Relaxed point defects in Ac6Te2RbP5 (R-3m)

Each is one defect in a periodic cell, named by the atoms that it adds and removes. Nearby atoms may have rearranged, and its site needn't be the most stable one. Unless it was free, the lattice is the bulk crystal's, which may come from another functional.

One P vacancy (Ac48P39Rb8Te16, charge +1, atomic moments summing to 0.4 μB), relaxed in r2SCAN:
111
Lattice="-9.0813 0 0 -4.5406 -7.8646 0 -4.5406 -2.6215 54.0348" pbc="T T T"
Ac -6.811 -3.933 0
Ac -2.27 -3.933 0
Ac -4.54 0 0.001
Ac 0 0 0
Te -11.358 -6.56 1.996
Te -6.818 -6.56 1.996
Te -9.088 -2.628 1.996
Te -4.547 -2.628 1.996
Rb -9.087 -5.251 4.518
Rb -4.546 -5.251 4.517
Rb -6.817 -1.319 4.517
Rb -2.277 -1.32 4.517
Te -13.629 -7.871 7.086
Te -9.089 -7.871 7.086
Te -11.358 -3.939 7.086
Te -6.818 -3.939 7.086
Ac -11.374 -6.575 9.056
Ac -6.833 -6.575 9.056
Ac -9.103 -2.642 9.056
Ac -4.563 -2.642 9.057
P -9.092 -5.254 10.881
P -4.553 -5.255 10.882
P -6.823 -1.324 10.881
P -2.281 -1.323 10.879
Ac -13.64 -7.881 12.649
Ac -9.099 -7.88 12.647
Ac -11.369 -3.95 12.647
Ac -6.83 -3.95 12.646
P -11.36 -6.565 14.476
P -6.821 -6.566 14.481
P -9.092 -2.63 14.483
P -4.549 -2.629 14.48
Ac -9.098 -5.256 16.238
Ac -4.558 -5.254 16.234
Ac -6.826 -1.326 16.234
Ac -2.287 -1.325 16.232
P -13.626 -7.869 18.079
P -9.09 -7.867 18.085
P -11.356 -3.944 18.082
P -6.817 -3.941 18.072
Ac -11.371 -6.567 19.814
Ac -6.821 -6.569 19.818
Ac -9.098 -2.625 19.819
Ac -4.554 -2.63 19.825
P -9.083 -5.245 21.679
P -4.547 -5.235 21.685
P -6.807 -1.324 21.681
P -2.277 -1.319 21.668
Ac -13.634 -7.87 23.424
Ac -9.099 -7.851 23.39
Ac -11.35 -3.956 23.39
Ac -6.843 -3.95 23.382
P -11.374 -6.571 25.274
P -6.788 -6.573 25.285
P -9.085 -2.593 25.292
P -4.546 -2.626 25.268
Ac -2.373 -1.369 26.929
Ac -9.085 -5.243 27.014
Ac -4.55 -5.165 26.955
Ac -6.743 -1.362 26.952
P -9.082 -7.865 28.809
P -11.352 -3.933 28.809
P -6.811 -3.932 28.809
Ac -4.537 -2.621 30.601
Ac -11.249 -6.495 30.685
Ac -6.877 -6.503 30.664
Ac -9.072 -2.698 30.661
P -15.866 -9.155 32.344
P -11.373 -9.154 32.335
P -13.617 -5.27 32.328
P -9.074 -5.237 32.348
Ac -13.608 -7.857 34.192
Ac -9.061 -7.877 34.225
Ac -11.351 -3.907 34.224
Ac -6.777 -3.913 34.233
P -6.812 -6.537 35.94
P -9.071 -2.626 35.936
P -4.535 -2.616 35.94
P -11.341 -6.542 35.951
Ac -15.869 -9.161 37.802
Ac -11.338 -9.158 37.797
Ac -13.601 -5.238 37.796
Ac -9.065 -5.233 37.791
P -13.613 -7.857 39.543
P -9.067 -7.858 39.538
P -11.342 -3.917 39.541
P -6.799 -3.92 39.55
Ac -11.329 -6.537 41.384
Ac -6.791 -6.537 41.383
Ac -9.059 -2.608 41.382
Ac -4.52 -2.607 41.379
P -15.879 -9.162 43.148
P -11.337 -9.16 43.143
P -13.607 -5.232 43.141
P -9.069 -5.232 43.145
Ac -13.597 -7.844 44.973
Ac -9.056 -7.845 44.976
Ac -11.328 -3.911 44.976
Ac -6.785 -3.911 44.975
Te -11.345 -6.547 46.945
Te -6.802 -6.545 46.943
Te -9.072 -2.615 46.942
Te -4.534 -2.614 46.946
Rb -15.883 -9.167 49.517
Rb -11.344 -9.168 49.518
Rb -13.614 -5.236 49.519
Rb -9.073 -5.235 49.518
Te -13.616 -7.859 52.036
Te -9.074 -7.859 52.036
Te -11.344 -3.926 52.036
Te -6.805 -3.927 52.036

One Rb vacancy (Ac48P40Rb7Te16, charge -1), relaxed in r2SCAN:
111
Lattice="-9.0813 0 0 -4.5406 -7.8646 0 -4.5406 -2.6215 54.0348" pbc="T T T"
Ac -9.083 -7.858 0
Ac -11.348 -3.938 -0.003
Te -11.366 -6.565 1.942
Te -6.822 -6.562 1.936
Te -9.091 -2.637 1.936
Te -4.554 -2.633 1.97
Rb -4.553 -5.256 4.509
Rb -6.824 -1.32 4.509
Rb -2.276 -1.321 4.507
Te -13.633 -7.875 7.133
Te -9.094 -7.864 7.153
Te -11.356 -3.948 7.152
Te -6.828 -3.946 7.152
Ac -11.378 -6.578 9.082
Ac -6.846 -6.577 9.076
Ac -9.111 -2.657 9.074
Ac -4.569 -2.647 9.076
P -9.093 -5.253 10.937
P -4.552 -5.257 10.95
P -6.826 -1.317 10.95
P -2.278 -1.317 10.952
Ac -13.643 -7.885 12.673
Ac -9.102 -7.885 12.676
Ac -11.372 -3.953 12.677
Ac -6.834 -3.953 12.679
P -11.358 -6.558 14.533
P -6.819 -6.558 14.532
P -9.088 -2.629 14.531
P -4.548 -2.628 14.523
Ac -9.095 -5.258 16.261
Ac -4.553 -5.256 16.263
Ac -6.823 -1.324 16.263
Ac -2.285 -1.326 16.263
P -13.625 -7.867 18.099
P -9.083 -7.866 18.103
P -11.353 -3.932 18.103
P -6.813 -3.933 18.104
Ac -11.361 -6.563 19.841
Ac -6.817 -6.562 19.841
Ac -9.088 -2.63 19.842
Ac -4.548 -2.631 19.84
P -9.08 -5.243 21.668
P -4.539 -5.242 21.671
P -6.808 -1.308 21.67
P -2.269 -1.309 21.671
Ac -13.625 -7.871 23.418
Ac -9.084 -7.87 23.42
Ac -11.353 -3.937 23.418
Ac -6.816 -3.936 23.417
P -11.349 -6.55 25.241
P -6.807 -6.549 25.241
P -9.078 -2.62 25.243
P -4.538 -2.621 25.241
Ac -9.083 -5.249 27.001
Ac -4.543 -5.248 27.002
Ac -6.812 -1.312 26.999
Ac -2.273 -1.312 26.998
P -13.62 -7.865 28.816
P -9.079 -7.865 28.817
P -11.349 -3.927 28.814
P -6.809 -3.928 28.814
Ac -11.352 -6.552 30.582
Ac -6.811 -6.551 30.583
Ac -9.081 -2.626 30.587
Ac -4.541 -2.625 30.587
P -15.887 -9.169 32.388
P -11.347 -9.168 32.389
P -13.617 -5.243 32.393
P -9.078 -5.243 32.394
Ac -13.619 -7.866 34.173
Ac -9.076 -7.867 34.172
Ac -11.348 -3.925 34.168
Ac -6.806 -3.926 34.166
P -11.343 -6.545 35.965
P -6.805 -6.544 35.967
P -9.073 -2.62 35.971
P -4.535 -2.619 35.973
Ac -15.882 -9.166 37.754
Ac -11.344 -9.164 37.756
Ac -13.611 -5.241 37.76
Ac -9.074 -5.24 37.762
P -11.341 -3.92 39.549
P -6.799 -3.922 39.547
P -13.612 -7.859 39.554
P -9.069 -7.86 39.551
Ac -11.336 -6.54 41.346
Ac -6.798 -6.539 41.347
Ac -9.066 -2.613 41.35
Ac -4.527 -2.612 41.351
P -15.878 -9.164 43.129
P -11.338 -9.163 43.13
P -13.608 -5.234 43.132
P -9.069 -5.234 43.134
Ac -13.6 -7.847 44.94
Ac -9.059 -7.848 44.943
Ac -11.331 -3.913 44.942
Ac -6.788 -3.914 44.941
Te -11.346 -6.55 46.907
Te -6.8 -6.549 46.906
Te -9.073 -2.613 46.905
Te -4.532 -2.615 46.911
Rb -15.88 -9.169 49.521
Rb -11.345 -9.171 49.525
Rb -13.615 -5.236 49.526
Rb -9.072 -5.237 49.512
Te -13.619 -7.862 52.002
Te -9.074 -7.853 51.986
Te -11.334 -3.934 51.988
Te -6.819 -3.936 51.993
Ac -11.353 -6.558 54.022
Ac -4.542 -2.626 54.007

One Ac vacancy (Ac47P40Rb8Te16, charge -3), relaxed in r2SCAN:
111
Lattice="-9.0813 0 0 -4.5406 -7.8646 0 -4.5406 -2.6215 54.0348" pbc="T T T"
Ac -6.812 -3.933 0
Ac -2.271 -3.933 0.001
Ac -4.541 -0.001 0.001
Ac -0.001 -0.001 0
Te -11.36 -6.561 1.981
Te -6.818 -6.56 1.981
Te -9.088 -2.628 1.981
Te -4.549 -2.629 1.982
Rb -9.089 -5.249 4.609
Rb -4.549 -5.249 4.609
Rb -6.819 -1.317 4.609
Rb -2.278 -1.317 4.61
Te -13.636 -7.875 7.078
Te -9.096 -7.875 7.075
Te -11.366 -3.944 7.075
Te -6.826 -3.943 7.074
Ac -11.366 -6.565 9.122
Ac -6.829 -6.565 9.123
Ac -9.098 -2.635 9.123
Ac -4.558 -2.634 9.122
P -9.105 -5.263 10.837
P -4.564 -5.263 10.831
P -6.834 -1.331 10.831
P -2.294 -1.332 10.828
Ac -13.625 -7.864 12.728
Ac -9.082 -7.866 12.728
Ac -11.355 -3.93 12.728
Ac -6.81 -3.93 12.724
P -11.369 -6.57 14.399
P -6.823 -6.57 14.405
P -9.096 -2.632 14.405
P -4.556 -2.635 14.417
Ac -9.074 -5.235 16.321
Ac -4.532 -5.233 16.329
Ac -6.803 -1.302 16.328
Ac -2.262 -1.302 16.324
P -13.63 -7.873 17.997
P -9.089 -7.86 17.979
P -11.348 -3.948 17.977
P -6.826 -3.946 17.971
Ac -11.335 -6.539 19.921
Ac -6.793 -6.544 19.928
Ac -9.068 -2.602 19.93
Ac -4.526 -2.609 19.935
P -4.546 -5.216 21.542
P -6.788 -1.333 21.542
P -2.293 -1.327 21.54
P -9.083 -5.247 21.605
Ac -13.607 -7.854 23.444
Ac -9.063 -7.777 23.584
Ac -11.272 -3.951 23.578
Ac -6.843 -3.945 23.557
P -11.451 -6.612 25.115
P -6.702 -6.612 25.113
P -9.078 -2.5 25.11
P -4.537 -2.621 25.214
Ac -13.62 -5.242 27.018
Ac -11.35 -1.311 27.017
Ac -6.808 -1.31 27.017
P -13.622 -7.866 28.819
P -9.082 -7.987 28.923
P -11.457 -3.873 28.921
P -6.709 -3.874 28.919
Ac -11.317 -6.54 30.477
Ac -6.887 -6.533 30.455
Ac -9.096 -2.71 30.451
Ac -4.552 -2.633 30.589
P -9.078 -5.241 32.429
P -15.869 -9.159 32.493
P -11.373 -9.153 32.491
P -13.614 -5.272 32.492
Ac -13.636 -7.879 34.099
Ac -9.092 -7.886 34.105
Ac -11.368 -3.941 34.106
Ac -6.826 -3.947 34.112
P -4.534 -2.616 36.037
P -11.336 -6.541 36.061
P -6.814 -6.538 36.057
P -9.071 -2.628 36.055
Ac -15.9 -9.186 37.708
Ac -11.36 -9.184 37.706
Ac -13.628 -5.255 37.705
Ac -9.089 -5.254 37.713
P -13.607 -7.853 39.617
P -9.065 -7.857 39.629
P -11.34 -3.917 39.63
P -6.793 -3.918 39.633
Ac -11.352 -6.558 41.308
Ac -6.807 -6.557 41.307
Ac -9.079 -2.623 41.307
Ac -4.538 -2.625 41.308
P -15.868 -9.156 43.206
P -11.329 -9.155 43.204
P -13.598 -5.226 43.204
P -9.058 -5.225 43.197
Ac -13.604 -7.854 44.914
Ac -9.064 -7.853 44.912
Ac -11.333 -3.922 44.913
Ac -6.796 -3.922 44.913
Te -11.336 -6.543 46.961
Te -6.797 -6.544 46.96
Te -9.067 -2.612 46.961
Te -4.527 -2.612 46.959
Rb -15.884 -9.17 49.424
Rb -11.344 -9.169 49.425
Rb -13.614 -5.238 49.425
Rb -9.073 -5.238 49.425
Te -13.616 -7.859 52.053
Te -9.075 -7.86 52.054
Te -11.346 -3.927 52.054
Te -6.804 -3.927 52.054

One Ac vacancy (Ac47P40Rb8Te16, charge -2, atomic moments summing to 0.5 μB), relaxed in r2SCAN:
111
Lattice="-9.0813 0 0 -4.5406 -7.8646 0 -4.5406 -2.6215 54.0348" pbc="T T T"
Ac -6.811 -3.933 -0.002
Ac -2.27 -3.933 -0.002
Ac -4.541 0 -0.002
Ac 0 -0.001 -0.002
Te -11.361 -6.562 1.978
Te -6.819 -6.561 1.978
Te -9.088 -2.628 1.977
Te -4.548 -2.629 1.978
Rb -9.091 -5.251 4.59
Rb -4.55 -5.251 4.591
Rb -6.821 -1.319 4.591
Rb -2.279 -1.319 4.591
Te -13.633 -7.873 7.072
Te -9.093 -7.873 7.072
Te -11.363 -3.941 7.071
Te -6.823 -3.941 7.072
Ac -11.37 -6.568 9.109
Ac -6.83 -6.568 9.109
Ac -9.1 -2.636 9.109
Ac -4.559 -2.636 9.109
P -4.562 -5.261 10.849
P -6.831 -1.331 10.848
P -2.292 -1.331 10.847
P -9.103 -5.262 10.851
Ac -13.626 -7.866 12.716
Ac -9.084 -7.866 12.717
Ac -11.356 -3.932 12.717
Ac -6.813 -3.932 12.715
P -11.367 -6.567 14.426
P -6.82 -6.566 14.428
P -9.093 -2.63 14.429
P -4.554 -2.633 14.436
Ac -9.072 -5.234 16.305
Ac -4.531 -5.233 16.313
Ac -6.802 -1.301 16.312
Ac -2.262 -1.301 16.309
P -13.625 -7.868 18.017
P -9.084 -7.858 18.003
P -11.344 -3.942 18.001
P -6.82 -3.94 18.001
Ac -11.33 -6.534 19.905
Ac -6.788 -6.534 19.909
Ac -9.06 -2.602 19.909
Ac -4.518 -2.604 19.917
P -9.076 -5.241 21.623
P -4.536 -5.207 21.569
P -6.78 -1.324 21.569
P -2.275 -1.315 21.579
Ac -13.589 -7.837 23.432
Ac -6.838 -3.935 23.548
Ac -9.043 -7.795 23.551
Ac -11.271 -3.921 23.553
P -6.695 -6.613 25.133
P -9.076 -2.479 25.123
P -11.416 -6.59 25.157
P -4.536 -2.619 25.217
Ac -4.541 -5.242 27.019
Ac -6.809 -1.312 27.018
Ac -2.27 -1.312 27.018
P -13.625 -7.868 28.816
P -9.086 -8.006 28.912
P -11.465 -3.875 28.902
P -6.746 -3.896 28.88
Ac -11.323 -6.552 30.487
Ac -6.889 -6.564 30.482
Ac -9.117 -2.692 30.484
Ac -4.571 -2.65 30.602
P -9.086 -5.246 32.414
P -15.886 -9.171 32.456
P -11.38 -9.162 32.468
P -13.624 -5.28 32.469
Ac -13.643 -7.885 34.119
Ac -9.101 -7.887 34.126
Ac -11.373 -3.95 34.126
Ac -6.831 -3.952 34.129
P -11.341 -6.546 36.034
P -6.817 -6.543 36.036
P -9.077 -2.631 36.036
P -4.538 -2.62 36.021
Ac -15.9 -9.186 37.723
Ac -11.36 -9.184 37.723
Ac -13.628 -5.256 37.723
Ac -9.091 -5.254 37.731
P -13.61 -7.856 39.602
P -9.067 -7.859 39.608
P -11.342 -3.919 39.609
P -6.795 -3.92 39.609
Ac -11.348 -6.555 41.318
Ac -6.806 -6.554 41.319
Ac -9.076 -2.623 41.318
Ac -4.537 -2.623 41.32
P -15.869 -9.157 43.187
P -11.331 -9.156 43.187
P -13.599 -5.228 43.187
P -9.059 -5.226 43.185
Ac -13.603 -7.852 44.926
Ac -9.062 -7.852 44.924
Ac -11.332 -3.919 44.925
Ac -6.792 -3.919 44.924
Te -11.339 -6.545 46.959
Te -6.799 -6.546 46.959
Te -9.069 -2.613 46.959
Te -4.528 -2.613 46.959
Rb -15.882 -9.169 49.444
Rb -11.342 -9.169 49.444
Rb -13.612 -5.237 49.444
Rb -9.071 -5.236 49.445
Te -13.614 -7.858 52.047
Te -9.074 -7.859 52.049
Te -11.344 -3.926 52.049
Te -6.802 -3.925 52.048

One interstitial P atom (Ac48P41Rb8Te16, charge +1), relaxed in r2SCAN:
113
Lattice="-9.0813 0 0 -4.5406 -7.8646 0 -4.5406 -2.6215 54.0348" pbc="T T T"
Te -11.388 -6.661 1.814
Te -6.782 -6.649 1.797
Te -9.088 -2.585 1.824
Te -4.541 -2.682 1.916
Rb -9.078 -5.277 3.978
Rb -4.552 -5.479 4.306
Rb -2.257 -1.366 4.447
Rb -6.839 -1.386 4.45
Te -9.132 -7.47 6.956
Te -11.81 -4.06 7.057
Te -6.382 -4.049 7.059
Te -13.616 -7.97 7.183
P -9.159 -4.913 7.153
Ac -6.798 -6.509 9.235
Ac -9.095 -2.691 9.188
Ac -11.406 -6.491 9.263
Ac -4.574 -2.543 9.382
P -6.879 -1.325 10.935
P -2.25 -1.332 10.928
P -4.583 -5.191 10.982
P -9.096 -5.279 11.052
Ac -13.636 -7.846 12.835
Ac -9.09 -7.84 12.844
Ac -11.342 -3.919 12.855
Ac -6.842 -3.915 12.854
P -11.375 -6.571 14.539
P -6.828 -6.568 14.547
P -9.106 -2.604 14.559
P -4.553 -2.624 14.551
Ac -9.084 -5.23 16.409
Ac -4.547 -5.226 16.4
Ac -6.81 -1.301 16.403
Ac -2.278 -1.297 16.405
P -13.631 -7.866 18.12
P -9.097 -7.861 18.123
P -11.361 -3.94 18.118
P -6.826 -3.938 18.115
Ac -11.353 -6.542 19.966
Ac -6.807 -6.544 19.963
Ac -9.081 -2.607 19.966
Ac -4.538 -2.61 19.964
P -9.086 -5.243 21.69
P -4.549 -5.241 21.691
P -6.816 -1.314 21.69
P -2.277 -1.312 21.688
Ac -13.617 -7.853 23.529
Ac -9.077 -7.853 23.529
Ac -11.346 -3.921 23.527
Ac -6.806 -3.922 23.528
P -11.353 -6.553 25.26
P -6.813 -6.554 25.26
P -9.083 -2.62 25.261
P -4.542 -2.62 25.261
Ac -15.885 -9.164 27.09
Ac -11.344 -9.165 27.09
Ac -13.615 -5.232 27.09
Ac -9.074 -5.232 27.091
P -13.621 -7.864 28.832
P -9.081 -7.864 28.831
P -11.351 -3.931 28.829
P -6.811 -3.931 28.83
Ac -11.342 -6.543 30.649
Ac -6.803 -6.543 30.65
Ac -9.073 -2.613 30.651
Ac -4.532 -2.613 30.651
P -15.887 -9.172 32.401
P -11.347 -9.171 32.401
P -13.617 -5.241 32.403
P -9.077 -5.241 32.405
Ac -13.612 -7.856 34.215
Ac -9.069 -7.857 34.214
Ac -11.342 -3.92 34.213
Ac -6.799 -3.921 34.211
P -11.342 -6.548 35.973
P -6.803 -6.547 35.976
P -9.071 -2.618 35.976
P -4.533 -2.617 35.978
Ac -15.878 -9.165 37.774
Ac -11.339 -9.163 37.776
Ac -13.606 -5.235 37.777
Ac -9.069 -5.233 37.779
P -13.61 -7.857 39.548
P -9.066 -7.858 39.547
P -11.339 -3.923 39.547
P -6.796 -3.924 39.544
Ac -11.335 -6.544 41.335
Ac -6.796 -6.542 41.338
Ac -9.064 -2.613 41.337
Ac -4.526 -2.612 41.339
P -15.876 -9.168 43.116
P -11.336 -9.166 43.117
P -13.605 -5.235 43.117
P -9.066 -5.235 43.12
Ac -13.6 -7.852 44.905
Ac -9.058 -7.854 44.909
Ac -11.33 -3.919 44.911
Ac -6.786 -3.918 44.909
Te -11.343 -6.557 46.887
Te -6.796 -6.555 46.887
Te -9.068 -2.616 46.891
Te -4.526 -2.62 46.899
Rb -9.071 -5.254 49.346
Rb -15.873 -9.179 49.381
Rb -11.349 -9.184 49.383
Rb -13.614 -5.272 49.373
Te -9.071 -7.847 51.902
Te -11.325 -3.986 51.885
Te -6.823 -3.996 51.896
Te -13.608 -7.898 51.962
Ac -13.625 -2.658 53.778
Ac -15.895 -6.598 53.914
Ac -11.338 -6.582 53.907
Ac -9.084 -2.692 53.88

One interstitial P atom (Ac48P41Rb8Te16, charge +3), loosely relaxed in r2SCAN:
113
Lattice="-9.0813 0 0 -4.5406 -7.8646 0 -4.5406 -2.6215 54.0348" pbc="T T T"
Te -11.367 -6.564 1.94
Te -6.825 -6.566 1.937
Te -9.095 -2.634 1.94
Te -4.556 -2.632 1.943
Rb -4.54 -5.252 4.449
Rb -9.075 -5.248 4.438
Rb -6.811 -1.318 4.449
Rb -2.262 -1.317 4.447
Te -13.596 -7.858 7.017
Te -9.052 -7.851 6.992
Te -11.315 -3.933 6.991
Te -6.792 -3.929 6.999
Ac -11.327 -6.557 8.944
Ac -4.522 -2.629 8.929
Ac -6.805 -6.56 8.953
Ac -9.07 -2.636 8.954
P -9.034 -5.224 10.847
P -4.501 -5.217 10.783
P -6.759 -1.308 10.781
P -2.236 -1.302 10.791
Ac -13.574 -7.855 12.507
Ac -9.058 -7.893 12.532
Ac -11.352 -3.922 12.529
Ac -6.732 -3.906 12.506
P -6.69 -6.59 14.357
P -11.312 -6.54 14.369
P -9.038 -2.513 14.37
P -4.474 -2.589 14.463
Ac -8.966 -5.196 15.812
Ac -2.154 -1.268 16.106
Ac -4.519 -5.26 16.192
Ac -6.795 -1.298 16.196
P -6.547 -3.802 18.013
P -13.686 -7.909 18.071
P -9.272 -7.571 18.069
P -11.238 -4.222 18.064
P -9.466 -5.431 18.634
Ac -6.819 -6.494 19.907
Ac -9.045 -2.655 19.917
Ac -4.594 -2.646 20.045
Ac -11.648 -6.716 20.124
P -2.268 -1.309 21.609
P -4.647 -5.217 21.735
P -6.848 -1.41 21.727
P -9.129 -5.269 21.801
Ac -13.695 -7.896 23.607
Ac -9.1 -7.873 23.562
Ac -11.376 -3.934 23.559
Ac -6.853 -3.948 23.594
P -11.394 -6.575 25.245
P -6.848 -6.585 25.297
P -9.13 -2.63 25.3
P -4.567 -2.633 25.293
Ac -11.368 -9.173 27.137
Ac -6.829 -9.176 27.146
Ac -9.105 -5.247 27.135
Ac -4.555 -5.245 27.141
P -13.641 -7.872 28.864
P -9.109 -7.87 28.866
P -11.375 -3.946 28.863
P -6.837 -3.942 28.85
Ac -11.356 -6.546 30.7
Ac -6.817 -6.547 30.698
Ac -9.087 -2.618 30.701
Ac -4.549 -2.618 30.697
P -15.902 -9.175 32.438
P -11.36 -9.176 32.441
P -13.632 -5.243 32.444
P -9.089 -5.245 32.444
Ac -13.62 -7.858 34.261
Ac -9.078 -7.858 34.264
Ac -11.349 -3.922 34.261
Ac -6.808 -3.921 34.263
P -11.348 -6.547 36.02
P -6.808 -6.548 36.022
P -9.079 -2.618 36.023
P -4.537 -2.619 36.025
Ac -15.883 -9.163 37.825
Ac -11.343 -9.162 37.824
Ac -13.612 -5.235 37.826
Ac -9.072 -5.234 37.826
P -13.611 -7.859 39.597
P -9.072 -7.858 39.596
P -11.341 -3.924 39.595
P -6.8 -3.923 39.593
Ac -11.337 -6.54 41.389
Ac -6.797 -6.539 41.388
Ac -9.067 -2.611 41.39
Ac -4.527 -2.611 41.39
P -15.881 -9.165 43.168
P -11.34 -9.166 43.17
P -13.611 -5.235 43.17
P -9.07 -5.235 43.17
Ac -13.605 -7.85 44.972
Ac -9.064 -7.85 44.972
Ac -11.334 -3.917 44.971
Ac -6.793 -3.917 44.972
Te -11.349 -6.552 46.953
Te -6.81 -6.552 46.953
Te -9.08 -2.62 46.953
Te -4.539 -2.62 46.952
Rb -15.89 -9.172 49.475
Rb -11.35 -9.172 49.475
Rb -13.62 -5.241 49.475
Rb -9.079 -5.241 49.473
Te -13.619 -7.864 52.006
Te -9.077 -7.861 52
Te -11.347 -3.932 52.002
Te -6.808 -3.932 52.003
Ac -11.356 -6.559 53.984
Ac -6.817 -6.559 53.985
Ac -9.087 -2.627 53.985
Ac -4.546 -2.627 53.981

One interstitial P atom (Ac48P41Rb8Te16, charge -1), loosely relaxed in r2SCAN:
113
Lattice="-9.0813 0 0 -4.5406 -7.8646 0 -4.5406 -2.6215 54.0348" pbc="T T T"
Te -6.863 -6.67 1.916
Te -9.109 -2.745 1.91
Te -4.632 -2.743 1.901
Te -11.404 -6.637 1.955
Rb -2.367 -1.581 4.385
Rb -9.058 -5.391 4.539
Rb -4.685 -5.391 4.531
Rb -6.873 -1.459 4.497
Te -11.419 -4.186 6.927
Te -9.377 -0.339 6.905
Te -8.986 -8.162 6.952
Te -6.889 -3.989 7.116
Ac -11.49 -7.064 8.571
Ac -6.816 -6.687 9.057
Ac -4.498 -2.881 9.15
Ac -9.29 -2.906 9.165
P -10.986 -5.46 10.837
P -6.864 -1.47 10.772
P -4.799 -5.341 10.878
P -8.742 -5.247 10.988
P -2.314 -1.306 10.952
Ac -13.546 -7.787 12.609
Ac -9.241 -7.759 12.582
Ac -6.753 -3.88 12.755
Ac -11.344 -3.691 12.957
P -11.35 -6.475 14.636
P -6.8 -6.532 14.559
P -9.015 -2.522 14.582
P -4.595 -2.512 14.595
Ac -9.06 -5.206 16.295
Ac -4.576 -5.204 16.3
Ac -6.816 -1.227 16.321
Ac -2.272 -1.229 16.28
P -11.337 -3.87 18.146
P -13.627 -7.793 18.172
P -9.055 -7.798 18.169
P -6.8 -3.865 18.174
Ac -11.348 -6.501 19.873
Ac -6.811 -6.501 19.888
Ac -9.086 -2.574 19.871
Ac -4.53 -2.574 19.872
P -9.068 -5.183 21.736
P -4.519 -5.186 21.736
P -6.793 -1.252 21.73
P -2.253 -1.252 21.738
Ac -13.611 -7.823 23.452
Ac -9.076 -7.823 23.452
Ac -11.343 -3.888 23.453
Ac -6.802 -3.888 23.451
P -11.332 -6.503 25.302
P -6.791 -6.504 25.3
P -9.06 -2.572 25.302
P -4.521 -2.571 25.301
Ac -11.339 -9.139 27.027
Ac -6.8 -9.139 27.027
Ac -9.069 -5.207 27.027
Ac -4.53 -5.207 27.027
P -13.601 -7.822 28.868
P -9.06 -7.822 28.87
P -11.33 -3.889 28.869
P -6.79 -3.889 28.869
Ac -11.338 -6.523 30.606
Ac -6.796 -6.524 30.606
Ac -9.067 -2.592 30.606
Ac -4.526 -2.592 30.606
P -15.868 -9.138 32.439
P -11.327 -9.138 32.439
P -13.597 -5.206 32.439
P -9.058 -5.206 32.439
Ac -13.604 -7.84 34.188
Ac -9.063 -7.841 34.187
Ac -11.334 -3.907 34.188
Ac -6.793 -3.907 34.187
P -11.326 -6.525 36.01
P -6.787 -6.524 36.01
P -9.056 -2.593 36.01
P -4.516 -2.593 36.011
Ac -15.871 -9.156 37.766
Ac -11.333 -9.156 37.767
Ac -13.602 -5.225 37.767
Ac -9.061 -5.224 37.768
P -13.598 -7.843 39.581
P -9.056 -7.843 39.58
P -11.327 -3.91 39.58
P -6.785 -3.91 39.58
Ac -11.33 -6.539 41.346
Ac -6.791 -6.539 41.347
Ac -9.061 -2.607 41.346
Ac -4.52 -2.606 41.347
P -15.869 -9.159 43.158
P -11.329 -9.159 43.158
P -13.598 -5.228 43.157
P -9.059 -5.227 43.158
Ac -13.599 -7.851 44.94
Ac -9.06 -7.851 44.939
Ac -11.329 -3.92 44.939
Ac -6.788 -3.92 44.937
Te -11.343 -6.553 46.934
Te -6.802 -6.555 46.93
Te -9.07 -2.623 46.929
Te -4.534 -2.623 46.929
Rb -15.91 -9.22 49.444
Rb -11.367 -9.212 49.456
Rb -13.644 -5.277 49.459
Rb -9.087 -5.28 49.46
Te -9.101 -7.958 51.974
Te -13.678 -7.95 51.971
Te -11.386 -4.014 51.977
Te -6.845 -3.997 52.002
Ac -11.401 -6.668 53.94
Ac -6.858 -6.642 53.981
Ac -13.65 -2.714 53.992
Ac -9.138 -2.709 53.986
